Relaxed structures: Pmn21 AgCu2PS4(010) on Pnma CuSbS2(001)

1 cell of AgCu2PS4(010) on 2 of CuSbS2(001), with [001] along [100]; the film is strained by −0.6% and −1.7% in the plane and +1.2% along its normal. The learned potential PET-MAD placed the film on the substrate, for up to three pairs of terminations. DFT then relaxed up to 6 Å on each side of the interface, with the rest of the substrate held and the rest of the film rigid, and the same atoms of each slab alone.

The interface (6 Ag, 28 Cu, 6 P, 56 S and 16 Sb atoms), relaxed in r2SCAN+rVV10:
112
Lattice="0 6.0424 0 -7.5376 0 0 0 0 60.48" pbc="T T F"
S -6.596 2.344 7.308
S -2.828 2.344 7.308
Cu -6.593 4.447 7.973
Cu -2.824 4.447 7.973
S -4.709 5.472 8.399
S -0.94 5.472 8.399
Sb -4.711 1.808 8.95
Sb -0.942 1.808 8.95
Sb -6.598 4.441 10.932
Sb -2.829 4.441 10.932
S -6.596 0.787 11.393
S -2.827 0.787 11.393
Cu -4.711 1.506 12.458
Cu -0.942 1.506 12.458
S -4.711 3.78 12.544
S -0.942 3.78 12.544
S -4.711 0.758 14.611
S -0.942 0.758 14.611
Cu -4.711 4.527 14.697
Cu -0.942 4.527 14.697
S -6.595 3.774 15.781
S -2.827 3.774 15.781
Sb -6.595 1.37 16.265
Sb -2.827 1.37 16.265
Sb -4.711 4.672 18.098
Sb -0.942 4.672 18.098
S -4.711 2.269 18.582
S -0.942 2.269 18.582
Cu -6.595 1.515 19.666
Cu -2.827 1.515 19.666
S -6.595 5.284 19.752
S -2.827 5.284 19.752
S -6.595 2.263 21.819
S -2.827 2.263 21.819
Cu -6.595 4.536 21.905
Cu -2.827 4.536 21.905
S -4.711 5.29 22.988
S -0.942 5.29 22.988
Sb -4.711 1.651 23.473
Sb -0.942 1.651 23.473
Sb -6.595 4.391 25.306
Sb -2.827 4.391 25.306
S -6.595 0.752 25.79
S -2.827 0.752 25.79
Cu -4.711 1.506 26.873
Cu -0.942 1.506 26.873
S -4.711 3.78 26.96
S -0.942 3.78 26.96
S -4.711 0.758 29.026
S -0.942 0.758 29.026
Cu -4.711 4.527 29.113
Cu -0.942 4.527 29.113
S -6.594 3.785 30.178
S -2.827 3.785 30.178
Sb -6.596 1.389 30.672
Sb -2.826 1.389 30.674
Sb -4.709 4.707 32.483
Sb -0.941 4.714 32.516
S -0.941 2.307 32.909
S -4.708 2.332 33.082
Cu -6.635 1.578 34.066
Cu -2.782 1.579 34.072
S -6.554 5.354 34.146
S -2.865 5.354 34.148
S -6.783 2.365 36.208
S -2.628 2.365 36.214
Cu -6.595 4.609 36.302
Cu -2.818 4.609 36.302
S -0.938 5.618 37.019
P -0.935 1.627 37.154
Ag -4.71 1.601 37.411
S -4.707 5.168 37.462
S -0.928 2.185 39.155
Ag -0.93 4.652 39.343
P -4.703 4.661 39.489
S -4.699 2.613 39.723
Cu -6.62 1.612 40.328
Cu -2.776 1.611 40.318
S -6.363 5.419 40.474
S -3.04 5.42 40.468
S -6.789 2.394 42.481
S -2.584 2.4 42.467
Cu -6.549 4.64 42.628
Cu -2.852 4.641 42.62
S -0.944 5.629 43.254
P -0.927 1.642 43.437
Ag -4.683 1.639 43.677
S -4.705 5.195 43.82
S -0.934 2.176 45.441
Ag -0.911 4.66 45.59
P -4.692 4.664 45.825
S -4.711 2.61 46.012
Cu -6.621 1.622 46.642
Cu -2.778 1.619 46.633
S -6.348 5.425 46.796
S -3.019 5.415 46.782
S -6.769 2.414 48.774
S -2.632 2.41 48.77
Cu -6.514 4.666 48.97
Cu -2.875 4.662 48.958
S -0.928 5.656 49.515
P -0.932 1.672 49.68
Ag -4.701 1.669 50.175
S -4.692 5.179 50.203
S -0.931 2.286 51.665
Ag -0.915 4.822 51.926
Cu -6.53 1.442 52.335
Cu -2.87 1.441 52.333
P -4.693 4.704 52.267
S -4.699 2.647 52.652
S -3.026 5.444 53.195
S -6.353 5.45 53.202

The strained slab of Pmn21 AgCu2PS4(010) alone (6 Ag, 12 Cu, 6 P and 24 S atoms), relaxed in r2SCAN+rVV10:
48
Lattice="0 6.0424 0 -7.5376 0 0 0 0 30.24" pbc="T T F"
S -6.773 2.447 6.59
S -2.593 2.455 6.58
S -0.927 5.708 7.12
Cu -6.661 4.508 7.405
Cu -2.733 4.509 7.409
P -0.918 1.732 7.512
Ag -4.674 1.762 7.821
S -4.698 5.304 8.072
S -0.921 2.193 9.571
Ag -0.928 4.733 9.584
P -4.698 4.698 10.057
S -4.695 2.643 10.226
Cu -6.638 1.644 10.804
Cu -2.748 1.644 10.79
S -6.401 5.433 10.973
S -2.993 5.436 10.968
S -6.786 2.407 12.973
S -2.581 2.414 12.959
Cu -6.545 4.654 13.12
Cu -2.848 4.654 13.112
S -0.94 5.643 13.746
P -0.923 1.655 13.929
Ag -4.679 1.653 14.169
S -4.701 5.208 14.312
S -0.93 2.189 15.933
Ag -0.907 4.674 16.082
P -4.688 4.678 16.317
S -4.707 2.623 16.503
Cu -6.617 1.635 17.134
Cu -2.774 1.633 17.125
S -6.344 5.438 17.288
S -3.015 5.429 17.274
S -6.766 2.428 19.266
S -2.628 2.424 19.262
Cu -2.871 4.676 19.449
Cu -6.51 4.679 19.462
S -0.924 5.67 20.007
P -0.929 1.685 20.172
Ag -4.697 1.683 20.667
S -4.688 5.193 20.695
S -0.927 2.3 22.157
Ag -0.911 4.836 22.418
Cu -6.526 1.456 22.827
Cu -2.866 1.454 22.824
P -4.689 4.717 22.759
S -4.695 2.66 23.144
S -6.349 5.464 23.694
S -3.023 5.458 23.687

The interface (6 Ag, 28 Cu, 6 P, 56 S and 16 Sb atoms), relaxed in r2SCAN+rVV10:
112
Lattice="0 6.0424 0 -7.5376 0 0 0 0 60.48" pbc="T T F"
Sb -6.59 4.495 7.115
Sb -2.821 4.495 7.115
S -6.591 0.781 7.494
S -2.822 0.781 7.494
Cu -4.704 1.495 8.562
Cu -0.935 1.495 8.562
S -4.707 3.757 8.692
S -0.938 3.757 8.692
S -4.715 0.765 10.728
S -0.946 0.765 10.728
Cu -4.712 4.528 10.826
Cu -0.943 4.528 10.826
S -6.595 3.774 11.885
S -2.827 3.774 11.885
Sb -6.595 1.37 12.37
Sb -2.827 1.37 12.37
Sb -4.711 4.672 14.203
Sb -0.942 4.672 14.203
S -4.711 2.269 14.687
S -0.942 2.269 14.687
Cu -6.595 1.515 15.77
Cu -2.827 1.515 15.77
S -6.595 5.284 15.857
S -2.827 5.284 15.857
S -6.595 2.263 17.923
S -2.827 2.263 17.923
Cu -6.595 4.536 18.009
Cu -2.827 4.536 18.009
S -4.711 5.29 19.093
S -0.942 5.29 19.093
Sb -4.711 1.651 19.577
Sb -0.942 1.651 19.577
Sb -6.595 4.391 21.41
Sb -2.827 4.391 21.41
S -6.595 0.752 21.894
S -2.827 0.752 21.894
Cu -4.711 1.506 22.978
Cu -0.942 1.506 22.978
S -4.711 3.78 23.064
S -0.942 3.78 23.064
S -4.711 0.758 25.131
S -0.942 0.758 25.131
Cu -4.711 4.527 25.217
Cu -0.942 4.527 25.217
S -6.595 3.774 26.3
S -2.827 3.774 26.3
Sb -6.595 1.37 26.785
Sb -2.827 1.37 26.785
Sb -4.711 4.672 28.618
Sb -0.942 4.672 28.618
S -4.711 2.269 29.102
S -0.942 2.269 29.102
Cu -6.599 1.513 30.191
Cu -2.823 1.513 30.19
S -6.607 5.282 30.267
S -2.815 5.282 30.267
S -6.649 2.322 32.302
S -2.785 2.322 32.301
Cu -6.66 4.573 32.435
Cu -2.772 4.572 32.435
S -4.716 5.271 33.371
S -0.947 5.254 33.608
Sb -4.716 1.551 33.814
Sb -0.949 1.562 33.909
S -6.409 3.563 36.324
S -3.054 3.569 36.332
S -4.745 0.283 36.963
Cu -6.573 1.489 37.077
Cu -2.92 1.491 37.078
P -4.735 4.251 37.283
Ag -0.957 4.238 37.522
S -0.978 0.682 37.788
Ag -4.745 1.268 39.344
S -4.739 3.786 39.333
P -0.977 1.288 39.778
S -0.975 3.344 39.93
Cu -6.579 4.343 40.525
Cu -2.904 4.342 40.538
S -6.817 0.547 40.695
S -2.675 0.55 40.7
S -6.397 3.567 42.686
S -3.064 3.573 42.701
Cu -6.664 1.326 42.84
Cu -2.824 1.327 42.847
S -4.756 0.338 43.474
P -4.74 4.325 43.657
Ag -0.957 4.328 43.897
S -0.979 0.772 44.04
S -4.746 3.791 45.66
Ag -4.724 1.307 45.809
P -0.967 1.303 46.044
S -0.985 3.357 46.231
Cu -6.59 4.348 46.853
Cu -2.896 4.345 46.861
S -2.623 0.542 47.016
S -6.831 0.551 47.002
S -6.444 3.557 48.99
S -3.044 3.553 48.993
Cu -6.687 1.305 49.177
Cu -2.789 1.301 49.19
S -4.74 0.311 49.734
P -4.745 4.295 49.9
S -0.967 0.788 50.422
Ag -0.976 4.297 50.395
S -4.743 3.68 51.885
Ag -4.727 1.145 52.145
P -0.968 1.263 52.486
Cu -6.682 4.526 52.552
Cu -2.804 4.525 52.554
S -0.974 3.32 52.872
S -6.839 0.523 53.415
S -2.628 0.517 53.422
